Relaxed crystal structures

FeCoP (P42/mmc), relaxed in r2SCAN:
{"group": "P4_2/mmc", "cell": {"a": 3.704, "c": 5.135}, "sites": [["Fe", "2e", 0, 0, 0.25], ["Co", "2f", 0.5, 0.5, 0.25], ["P", "2c", 0, 0.5, 0]]}

Co2P (P4/nmm), relaxed in r2SCAN:
{"group": "P4/nmm", "origin": 1, "cell": {"a": 3.427, "c": 5.531}, "sites": [["Co", "2a", 0, 0, 0], ["Co", "2c", 0, 0.5, 0.3666], ["P", "2c", 0, 0.5, 0.7507]]}

FeCo3P2 (P4mm), relaxed in r2SCAN:
{"group": "P4mm", "cell": {"a": 3.445, "c": 5.557}, "sites": [["Co", "2c", 0.5, 0, 0], ["Fe", "1a", 0, 0, 0.3603], ["P", "1a", 0, 0, 0.752], ["Co", "1b", 0.5, 0.5, 0.6348], ["P", "1b", 0.5, 0.5, 0.2493]]}

WCo5P3 (Amm2), relaxed in r2SCAN:
{"group": "Amm2", "cell": {"a": 3.539, "b": 9.836, "c": 5.763}, "sites": [["W", "2a", 0, 0, 0], ["Co", "2b", 0.5, 0, 0.3379], ["Co", "4d", 0, 0.1949, 0.382], ["Co", "4e", 0.5, 0.1287, 0.7163], ["P", "2a", 0, 0, 0.5864], ["P", "4e", 0.5, 0.1717, 0.089]]}

WCo7P2 (I4/mmm), relaxed in r2SCAN:
{"group": "I4/mmm", "cell": {"a": 3.607, "c": 17.281}, "sites": [["W", "2a", 0, 0, 0], ["Co", "2b", 0, 0, 0.5], ["Co", "8g", 0, 0.5, 0.101], ["Co", "4d", 0, 0.5, 0.25], ["P", "4e", 0, 0, 0.3236]]}

TaCo7P2 (I4/mmm), relaxed in r2SCAN:
{"group": "I4/mmm", "cell": {"a": 3.62, "c": 17.397}, "sites": [["Ta", "2a", 0, 0, 0], ["Co", "2b", 0, 0, 0.5], ["Co", "8g", 0, 0.5, 0.1034], ["Co", "4d", 0, 0.5, 0.25], ["P", "4e", 0, 0, 0.3235]]}

Co6AsP2 (Amm2), relaxed in r2SCAN:
{"group": "Amm2", "cell": {"a": 3.5, "b": 10.136, "c": 5.666}, "sites": [["Co", "2a", 0, 0, 0], ["Co", "2b", 0.5, 0, 0.3094], ["Co", "4d", 0, 0.1907, 0.3468], ["Co", "4e", 0.5, 0.1321, 0.7118], ["As", "2a", 0, 0, 0.5808], ["P", "4e", 0.5, 0.1699, 0.0786]]}

MnCo3P2 (Pmn21), relaxed in r2SCAN:
{"group": "Pmn2_1", "cell": {"a": 3.487, "b": 5.838, "c": 6.519}, "sites": [["Mn", "2a", 0, 0.7705, 0.665], ["Co", "2a", 0, 0.296, 0.8344], ["Co", "2a", 0, 0.8966, 0.0584], ["Co", "2a", 0, 0.3868, 0.435], ["P", "2a", 0, 0.5265, 0.1253], ["P", "2a", 0, 0.0119, 0.3691]]}
